Relaxed structures from a DFT study of RuH(PF3)3 adsorbed on Ru(0001)

They can include metastable forms and reference structures, such as a clean host or a free molecule. Learned potentials proposed many of the starting structures, and made any amorphous part.

A slab (F9HP3Ru101), relaxed in rev-vdW-DF2 with the first 50 atoms held:
114
Lattice="13.5531 0 0 -6.7765 11.7373 0 0 0 25" pbc="T T F"
Ru 0 1.565 6
Ru 2.711 1.565 6
Ru 5.421 1.565 6
Ru 8.132 1.565 6
Ru 10.842 1.565 6
Ru -1.355 3.912 6
Ru 1.355 3.912 6
Ru 4.066 3.912 6
Ru 6.777 3.912 6
Ru 9.487 3.912 6
Ru -2.711 6.26 6
Ru 0 6.26 6
Ru 2.711 6.26 6
Ru 5.421 6.26 6
Ru 8.132 6.26 6
Ru -4.066 8.607 6
Ru -1.355 8.607 6
Ru 1.355 8.607 6
Ru 4.066 8.607 6
Ru 6.776 8.607 6
Ru -5.421 10.955 6
Ru -2.711 10.955 6
Ru 0 10.955 6
Ru 2.711 10.955 6
Ru 5.421 10.955 6
Ru 1.355 0.782 8.138
Ru 4.066 0.782 8.138
Ru 6.777 0.782 8.138
Ru 9.487 0.782 8.138
Ru 12.198 0.782 8.138
Ru 0 3.13 8.138
Ru 2.711 3.13 8.138
Ru 5.421 3.13 8.138
Ru 8.132 3.13 8.138
Ru 10.843 3.13 8.138
Ru -1.355 5.477 8.138
Ru 1.355 5.477 8.138
Ru 4.066 5.477 8.138
Ru 6.777 5.477 8.138
Ru 9.487 5.477 8.138
Ru -2.711 7.825 8.138
Ru 0 7.825 8.138
Ru 2.711 7.825 8.138
Ru 5.421 7.825 8.138
Ru 8.132 7.825 8.138
Ru -4.066 10.172 8.138
Ru -1.355 10.172 8.138
Ru 1.355 10.172 8.138
Ru 4.066 10.172 8.138
Ru 6.777 10.172 8.138
Ru 0.001 1.565 10.278
Ru 2.708 1.567 10.278
Ru 5.42 1.567 10.277
Ru 8.132 1.567 10.278
Ru 10.84 1.565 10.279
Ru -1.356 3.909 10.274
Ru 1.356 3.912 10.278
Ru 4.066 3.913 10.276
Ru 6.775 3.912 10.276
Ru 9.485 3.912 10.278
Ru -2.712 6.255 10.271
Ru 0.001 6.256 10.272
Ru 2.712 6.259 10.274
Ru 5.42 6.26 10.276
Ru 8.129 6.259 10.274
Ru -4.07 8.608 10.277
Ru -1.357 8.608 10.264
Ru 1.356 8.605 10.278
Ru 4.065 8.607 10.278
Ru 6.774 8.607 10.278
Ru -5.426 10.957 10.28
Ru -2.719 10.959 10.265
Ru 0.006 10.958 10.264
Ru 2.713 10.957 10.279
Ru 5.42 10.953 10.28
Ru 1.354 0.784 12.342
Ru 4.061 0.788 12.339
Ru 6.78 0.787 12.34
Ru 9.488 0.784 12.342
Ru 12.198 0.782 12.34
Ru 0.004 3.132 12.341
Ru 2.708 3.133 12.343
Ru 5.421 3.134 12.34
Ru 8.133 3.132 12.342
Ru 10.837 3.134 12.341
Ru -1.354 5.441 12.349
Ru 1.365 5.47 12.341
Ru 4.066 5.476 12.342
Ru 6.775 5.477 12.341
Ru 9.479 5.47 12.341
Ru 2.718 7.817 12.342
Ru 5.42 7.825 12.343
Ru 8.123 7.818 12.341
Ru -4.073 10.174 12.346
Ru -1.356 10.216 12.332
Ru 1.359 10.173 12.346
Ru 4.065 10.171 12.342
Ru 6.776 10.172 12.344
Ru -2.748 7.826 12.356
Ru 0.033 7.827 12.359
H -1.359 7.151 13.556
Ru -1.369 8.795 14.57
F 4.213 0.092 15.308
F 6.611 0.083 15.321
P -1.369 10.796 15.486
F -3.4 6.473 15.727
F 0.675 6.486 15.729
F -4.459 8.613 15.702
F 1.721 8.632 15.704
P -3.005 8.001 15.818
P 0.271 8.011 15.819
F -1.378 10.816 17.07
F -2.888 8.088 17.389
F 0.152 8.098 17.39

A slab (F9HP3Ru101), relaxed in rev-vdW-DF2 with the first 50 atoms held:
114
Lattice="13.5531 0 0 -6.7765 11.7373 0 0 0 25" pbc="T T F"
Ru 0 1.565 6
Ru 2.711 1.565 6
Ru 5.421 1.565 6
Ru 8.132 1.565 6
Ru 10.842 1.565 6
Ru -1.355 3.912 6
Ru 1.355 3.912 6
Ru 4.066 3.912 6
Ru 6.777 3.912 6
Ru 9.487 3.912 6
Ru -2.711 6.26 6
Ru 0 6.26 6
Ru 2.711 6.26 6
Ru 5.421 6.26 6
Ru 8.132 6.26 6
Ru -4.066 8.607 6
Ru -1.355 8.607 6
Ru 1.355 8.607 6
Ru 4.066 8.607 6
Ru 6.776 8.607 6
Ru -5.421 10.955 6
Ru -2.711 10.955 6
Ru 0 10.955 6
Ru 2.711 10.955 6
Ru 5.421 10.955 6
Ru 1.355 0.782 8.138
Ru 4.066 0.782 8.138
Ru 6.777 0.782 8.138
Ru 9.487 0.782 8.138
Ru 12.198 0.782 8.138
Ru 0 3.13 8.138
Ru 2.711 3.13 8.138
Ru 5.421 3.13 8.138
Ru 8.132 3.13 8.138
Ru 10.843 3.13 8.138
Ru -1.355 5.477 8.138
Ru 1.355 5.477 8.138
Ru 4.066 5.477 8.138
Ru 6.777 5.477 8.138
Ru 9.487 5.477 8.138
Ru -2.711 7.825 8.138
Ru 0 7.825 8.138
Ru 2.711 7.825 8.138
Ru 5.421 7.825 8.138
Ru 8.132 7.825 8.138
Ru -4.066 10.172 8.138
Ru -1.355 10.172 8.138
Ru 1.355 10.172 8.138
Ru 4.066 10.172 8.138
Ru 6.777 10.172 8.138
Ru 2.71 1.549 10.262
Ru -0.001 1.572 10.277
Ru 5.421 1.564 10.271
Ru 8.132 1.564 10.277
Ru 10.842 1.567 10.277
Ru -1.354 3.908 10.288
Ru 1.34 3.917 10.26
Ru 4.077 3.916 10.271
Ru 6.776 3.912 10.281
Ru 9.486 3.913 10.278
Ru -2.72 6.263 10.277
Ru -0.012 6.267 10.261
Ru 2.708 6.261 10.271
Ru 5.42 6.262 10.283
Ru 8.128 6.257 10.279
Ru -4.066 8.608 10.277
Ru -1.358 8.61 10.277
Ru 1.352 8.61 10.274
Ru 4.065 8.608 10.279
Ru 6.773 8.607 10.28
Ru -5.426 10.95 10.28
Ru -2.709 10.954 10.28
Ru 0 10.956 10.276
Ru 2.709 10.956 10.276
Ru 5.419 10.956 10.277
Ru 1.353 0.753 12.34
Ru 4.077 0.764 12.334
Ru 6.776 0.782 12.343
Ru 9.488 0.782 12.342
Ru 12.196 0.787 12.342
Ru 2.736 3.11 12.317
Ru 5.446 3.123 12.338
Ru 8.136 3.129 12.344
Ru 10.841 3.123 12.344
Ru -1.375 5.485 12.343
Ru 1.36 5.502 12.331
Ru 6.774 5.477 12.345
Ru 9.479 5.475 12.34
Ru -2.716 7.832 12.338
Ru 0.002 7.835 12.335
Ru 2.713 7.836 12.339
Ru 5.419 7.824 12.344
Ru 8.13 7.824 12.34
Ru -4.064 10.171 12.341
Ru -1.356 10.171 12.344
Ru 1.356 10.174 12.339
Ru 4.066 10.175 12.343
Ru 6.77 10.17 12.341
Ru 0.005 3.134 12.386
Ru 4.046 5.479 12.358
H 2.824 2.88 14.078
Ru 1.645 4.121 14.599
F -1.3 5.619 15.084
F 1.182 0.957 15.388
F 0.504 7.167 15.397
P 0.254 5.605 15.454
P 0.809 2.45 15.778
F 4.701 4.033 15.808
F -0.756 2.269 15.898
P 3.294 4.736 15.935
F 3.787 6.238 15.95
F 0.04 5.527 17.021
F 1.133 2.331 17.319
F 3.121 4.574 17.494

A slab (F9HP3Ru101), relaxed in rev-vdW-DF2 with the first 50 atoms held:
114
Lattice="13.5531 0 0 -6.7765 11.7373 0 0 0 25" pbc="T T F"
Ru 0 1.565 6
Ru 2.711 1.565 6
Ru 5.421 1.565 6
Ru 8.132 1.565 6
Ru 10.842 1.565 6
Ru -1.355 3.912 6
Ru 1.355 3.912 6
Ru 4.066 3.912 6
Ru 6.777 3.912 6
Ru 9.487 3.912 6
Ru -2.711 6.26 6
Ru 0 6.26 6
Ru 2.711 6.26 6
Ru 5.421 6.26 6
Ru 8.132 6.26 6
Ru -4.066 8.607 6
Ru -1.355 8.607 6
Ru 1.355 8.607 6
Ru 4.066 8.607 6
Ru 6.776 8.607 6
Ru -5.421 10.955 6
Ru -2.711 10.955 6
Ru 0 10.955 6
Ru 2.711 10.955 6
Ru 5.421 10.955 6
Ru 1.355 0.782 8.138
Ru 4.066 0.782 8.138
Ru 6.777 0.782 8.138
Ru 9.487 0.782 8.138
Ru 12.198 0.782 8.138
Ru 0 3.13 8.138
Ru 2.711 3.13 8.138
Ru 5.421 3.13 8.138
Ru 8.132 3.13 8.138
Ru 10.843 3.13 8.138
Ru -1.355 5.477 8.138
Ru 1.355 5.477 8.138
Ru 4.066 5.477 8.138
Ru 6.777 5.477 8.138
Ru 9.487 5.477 8.138
Ru -2.711 7.825 8.138
Ru 0 7.825 8.138
Ru 2.711 7.825 8.138
Ru 5.421 7.825 8.138
Ru 8.132 7.825 8.138
Ru -4.066 10.172 8.138
Ru -1.355 10.172 8.138
Ru 1.355 10.172 8.138
Ru 4.066 10.172 8.138
Ru 6.777 10.172 8.138
Ru -0.001 1.563 10.286
Ru 2.71 1.562 10.279
Ru 5.419 1.565 10.295
Ru 8.131 1.574 10.266
Ru 10.842 1.568 10.291
Ru -1.36 3.912 10.272
Ru 1.353 3.901 10.274
Ru 4.064 3.911 10.272
Ru 6.779 3.912 10.273
Ru 9.485 3.911 10.278
Ru -2.715 6.257 10.276
Ru -0.009 6.274 10.258
Ru 2.726 6.255 10.257
Ru 5.425 6.267 10.251
Ru 8.137 6.262 10.273
Ru -4.07 8.609 10.276
Ru -1.359 8.612 10.281
Ru 1.361 8.604 10.296
Ru 4.065 8.605 10.28
Ru 6.779 8.611 10.279
Ru 2.718 10.949 10.263
Ru -5.422 10.957 10.276
Ru -2.712 10.957 10.278
Ru -0.006 10.954 10.271
Ru 5.419 10.958 10.284
Ru 1.359 0.787 12.345
Ru 4.058 0.787 12.343
Ru 6.787 0.776 12.342
Ru 9.483 0.781 12.343
Ru 12.2 0.779 12.343
Ru -0.01 3.116 12.338
Ru 5.415 3.142 12.342
Ru 10.846 3.14 12.343
Ru 8.131 3.164 12.336
Ru 1.321 5.446 12.328
Ru 4.119 5.441 12.338
Ru -1.372 5.482 12.331
Ru 6.78 5.476 12.329
Ru 9.488 5.479 12.343
Ru -2.716 7.823 12.338
Ru -0.049 7.838 12.336
Ru 5.442 7.832 12.336
Ru 8.133 7.824 12.336
Ru -4.066 10.171 12.341
Ru -1.394 10.161 12.337
Ru 1.34 10.205 12.337
Ru 4.113 10.171 12.34
Ru 6.777 10.176 12.343
Ru 2.714 3.136 12.363
Ru 2.701 7.84 12.467
F 1.353 11.722 13.992
H 1.14 5.327 14.074
Ru 2.803 5.734 14.626
P 2.319 7.881 14.691
F 5.732 7.124 15.327
F 0.878 8.288 15.272
F 5.83 4.747 15.595
P 4.76 5.909 15.637
F 3.146 8.849 15.651
F 0.344 4.489 16.401
P 1.835 4.995 16.468
F 2.458 3.751 17.212
F 4.745 6.09 17.207
F 1.689 5.943 17.716

A slab (F9HP3Ru101), relaxed in rev-vdW-DF2 with the first 50 atoms held:
114
Lattice="13.5531 0 0 -6.7765 11.7373 0 0 0 25" pbc="T T F"
Ru 0 1.565 6
Ru 2.711 1.565 6
Ru 5.421 1.565 6
Ru 8.132 1.565 6
Ru 10.842 1.565 6
Ru -1.355 3.912 6
Ru 1.355 3.912 6
Ru 4.066 3.912 6
Ru 6.777 3.912 6
Ru 9.487 3.912 6
Ru -2.711 6.26 6
Ru 0 6.26 6
Ru 2.711 6.26 6
Ru 5.421 6.26 6
Ru 8.132 6.26 6
Ru -4.066 8.607 6
Ru -1.355 8.607 6
Ru 1.355 8.607 6
Ru 4.066 8.607 6
Ru 6.776 8.607 6
Ru -5.421 10.955 6
Ru -2.711 10.955 6
Ru 0 10.955 6
Ru 2.711 10.955 6
Ru 5.421 10.955 6
Ru 1.355 0.782 8.138
Ru 4.066 0.782 8.138
Ru 6.777 0.782 8.138
Ru 9.487 0.782 8.138
Ru 12.198 0.782 8.138
Ru 0 3.13 8.138
Ru 2.711 3.13 8.138
Ru 5.421 3.13 8.138
Ru 8.132 3.13 8.138
Ru 10.843 3.13 8.138
Ru -1.355 5.477 8.138
Ru 1.355 5.477 8.138
Ru 4.066 5.477 8.138
Ru 6.777 5.477 8.138
Ru 9.487 5.477 8.138
Ru -2.711 7.825 8.138
Ru 0 7.825 8.138
Ru 2.711 7.825 8.138
Ru 5.421 7.825 8.138
Ru 8.132 7.825 8.138
Ru -4.066 10.172 8.138
Ru -1.355 10.172 8.138
Ru 1.355 10.172 8.138
Ru 4.066 10.172 8.138
Ru 6.777 10.172 8.138
Ru 0 1.567 10.277
Ru 2.709 1.565 10.278
Ru 5.423 1.565 10.28
Ru 8.13 1.566 10.278
Ru 10.842 1.568 10.274
Ru -1.357 3.913 10.276
Ru 1.352 3.912 10.279
Ru 4.068 3.907 10.28
Ru 6.776 3.913 10.278
Ru 9.487 3.914 10.276
Ru 2.709 6.242 10.261
Ru -2.714 6.258 10.276
Ru -0.002 6.259 10.272
Ru 5.421 6.268 10.279
Ru 8.13 6.261 10.277
Ru -4.069 8.608 10.278
Ru -1.358 8.607 10.281
Ru 1.341 8.611 10.27
Ru 4.078 8.611 10.261
Ru 6.772 8.602 10.289
Ru -5.414 10.958 10.277
Ru -2.709 10.952 10.28
Ru -0.002 10.957 10.284
Ru 2.71 10.957 10.271
Ru 5.432 10.961 10.26
Ru 1.358 0.789 12.338
Ru 4.067 0.782 12.341
Ru 6.777 0.781 12.345
Ru 9.481 0.796 12.338
Ru 12.194 0.792 12.334
Ru -0.001 3.129 12.343
Ru 2.707 3.129 12.341
Ru 5.426 3.126 12.341
Ru 8.131 3.133 12.343
Ru 10.841 3.131 12.34
Ru 4.069 5.448 12.34
Ru -1.356 5.478 12.342
Ru 1.344 5.459 12.334
Ru 6.777 5.481 12.343
Ru 9.485 5.477 12.343
Ru -2.717 7.823 12.343
Ru -0.028 7.821 12.337
Ru 2.681 7.804 12.315
Ru 8.132 7.818 12.345
Ru -4.059 10.169 12.339
Ru -1.355 10.172 12.346
Ru 4.061 10.197 12.33
Ru 6.793 10.178 12.343
Ru 5.41 7.831 12.388
Ru 1.376 10.172 12.36
H 2.57 7.59 14.077
Ru 3.747 8.831 14.598
F 6.696 10.319 15.089
F 11.675 0.14 15.391
F 4.214 5.667 15.38
P 5.14 10.314 15.452
P 4.579 7.16 15.778
F 0.687 8.75 15.8
F 6.143 6.983 15.909
P 2.096 9.45 15.93
F 1.608 10.953 15.946
F 5.348 10.239 17.02
F 4.243 7.034 17.315
F 2.266 9.287 17.489
